Relaxed surfaces of Ho2Sc3Se6 (C2/m)

Miller indices refer to the conventional cell with roughly a = 6.8 Å, b = 11.7 Å, c = 6.9 Å, beta = 109.3°. A slab's termination, or an adsorbate's site, needn't be the most stable one. Unless it was free, the lattice is the bulk crystal's, which may come from another functional.

A (131) slab (8 Ho, 12 Sc and 24 Se atoms), relaxed in r2SCAN:
44
Lattice="8.7788 0 0 3.5887 10.4963 0 0 0 23.7406" pbc="T T F"
Se 8.286 3.014 7.343
Se 4.863 1.345 7.65
Se 3.143 4.819 7.603
Se 6.528 6.469 7.574
Se 4.746 10.023 7.581
Se 10.23 8.301 7.673
Sc 7.393 0.422 7.945
Ho 2.192 2.133 7.89
Ho 9.209 5.683 7.882
Sc 5.723 3.891 7.951
Sc 3.988 7.426 7.967
Ho 6.649 6.567 10.446
Se 7.419 0.475 10.499
Sc 4.831 1.279 10.483
Se 5.732 3.872 10.51
Sc 3.117 4.786 10.47
Sc 10.122 8.328 10.475
Se 7.583 9.212 10.462
Ho 4.904 10.058 10.457
Se 2.218 2.225 10.573
Se 9.296 5.648 10.552
Se 3.942 7.396 10.58
Se 8.426 3.1 13.161
Se 3.072 4.849 13.188
Se 6.636 6.624 13.231
Se 10.15 8.272 13.168
Se 4.948 10.021 13.242
Ho 7.464 0.439 13.284
Se 4.784 1.285 13.279
Sc 2.245 2.168 13.266
Ho 5.719 3.93 13.294
Sc 9.25 5.71 13.271
Sc 7.537 9.217 13.258
Sc 8.38 3.07 15.774
Sc 6.644 6.606 15.79
Sc 4.975 10.075 15.796
Ho 3.158 4.813 15.858
Ho 10.176 8.364 15.851
Se 2.138 2.195 16.068
Se 9.224 5.678 16.138
Se 7.504 9.151 16.091
Se 7.622 0.473 16.159
Se 5.84 4.028 16.167
Se 4.082 7.482 16.398

A (10-1) slab (8 Ho, 12 Sc and 24 Se atoms), relaxed in r2SCAN:
44
Lattice="7.8705 0 0 0 11.6896 0 0 0 23.7552" pbc="T T F"
Se 2.014 0 7.346
Se 5.854 0 7.585
Se 2.08 3.861 7.582
Se 2.08 7.828 7.582
Se 5.796 3.856 7.666
Se 5.796 7.834 7.666
Ho 0.005 1.97 7.883
Ho 0.005 9.72 7.883
Sc 3.93 1.914 7.956
Sc 3.958 5.845 7.957
Sc 3.93 9.776 7.956
Ho 1.92 3.915 10.443
Se 7.763 5.845 10.446
Ho 1.92 7.775 10.443
Sc 5.882 0 10.48
Se 3.926 1.896 10.52
Sc 5.876 3.892 10.465
Sc 5.876 7.797 10.465
Se 3.926 9.794 10.52
Se 7.816 1.905 10.577
Se 3.968 5.845 10.582
Se 7.816 9.785 10.577
Se 1.841 0 13.173
Se 1.883 3.949 13.235
Se 5.863 3.94 13.178
Se 1.883 7.74 13.235
Se 5.863 7.749 13.178
Se 5.916 0 13.309
Ho 3.888 1.93 13.313
Sc 7.803 1.952 13.29
Sc 7.797 5.845 13.275
Sc 7.803 9.737 13.29
Ho 3.888 9.76 13.313
Sc 1.851 0 15.798
Sc 1.878 3.931 15.799
Sc 1.878 7.759 15.799
Ho 5.803 3.875 15.872
Ho 5.803 7.815 15.872
Se 0.012 1.989 16.089
Se 0.012 9.701 16.089
Se 3.729 1.983 16.173
Se 7.826 5.845 16.17
Se 3.729 9.706 16.173
Se 3.794 5.845 16.409

A (110) slab (4 Ho, 6 Sc and 12 Se atoms), relaxed in r2SCAN:
22
Lattice="6.7528 0 0 -1.1311 6.7427 0 0 0 25.5778" pbc="T T F"
Se 4.128 4.308 7.626
Se 2.74 0.402 8.468
Sc -0.519 5.539 8.513
Ho 4.891 2.113 9.132
Se 0.611 3.493 9.489
Sc 2.792 5.095 9.922
Se 4.974 6.633 10.525
Ho 1.698 1.406 10.963
Se 3.938 3.015 11.456
Sc -0.565 4.507 11.847
Se 1.733 5.972 12.285
Se 0.501 2.468 13.293
Sc 2.798 3.934 13.73
Se 5.048 5.425 14.122
Ho 1.667 0.292 14.615
Se 4.013 1.807 15.052
Sc -0.558 3.345 15.656
Se 1.623 4.947 16.088
Ho 4.095 6.327 16.446
Se 0.625 1.296 17.11
Sc 2.753 2.901 17.065
Se 4.858 4.132 17.952

A (021) slab (6 Ho, 9 Sc and 18 Se atoms), relaxed in r2SCAN:
33
Lattice="6.7642 0 0 1.1236 8.7066 0 0 0 27.7348" pbc="T T F"
Se 5.41 1.184 7.656
Se 4.469 5.198 8.353
Sc 5.372 7.705 8.47
Se 2.042 0.085 8.947
Ho 3.424 2.643 8.904
Sc 2.376 6.271 9.716
Se 1.089 3.902 9.812
Ho 6.704 1.342 10.2
Se 6.767 7.443 10.605
Sc 5.617 4.992 10.93
Se 4.46 2.522 11.411
Se 3.423 6.189 12.045
Sc 2.218 3.709 12.416
Se 1.15 1.243 12.792
Ho 1.13 7.415 13.154
Se 6.768 4.831 13.468
Sc 5.635 2.391 13.867
Se 5.626 8.659 14.267
Ho 4.499 6.074 14.581
Se 3.355 3.54 14.943
Sc 2.288 1.074 15.318
Se 2.207 7.3 15.69
Se 6.81 2.261 16.324
Sc 6.776 8.498 16.805
Se 5.626 6.047 17.13
Ho 4.566 3.441 17.534
Se 3.417 0.881 17.923
Sc 3.253 7.218 18.019
Ho 1.081 2.14 18.83
Se 2.464 4.698 18.788
Sc 7.021 5.785 19.265
Se 1.161 8.292 19.382
Se 5.86 3.599 20.079
